Relaxed surfaces of W2Te3Se (Pm)

Miller indices refer to the conventional cell with roughly a = 6.3 Å, b = 3.4 Å, c = 7.1 Å, beta = 90.8°. A slab's termination, or an adsorbate's site, needn't be the most stable one. Unless it was free, the lattice is the bulk crystal's, which may come from another functional.

A (001) slab (2 Se, 6 Te and 4 W atoms), relaxed in r2SCAN+rVV10 with the first 4 atoms held:
12
Lattice="3.4321 0 0 0 6.2583 0 0 0 25.7856" pbc="T T F"
Te 0 2.469 10.966
Se 1.716 5.669 11.293
Te 0 4.536 14.493
Te 1.716 1.468 15.086
Te 0 4.649 7.365
Te 1.716 1.579 7.969
W 1.716 4.036 9.349
W 0 -0.001 9.547
W 1.716 3.925 16.472
W 0 6.147 16.676
Te 0 2.362 18.09
Se 1.716 5.549 18.423
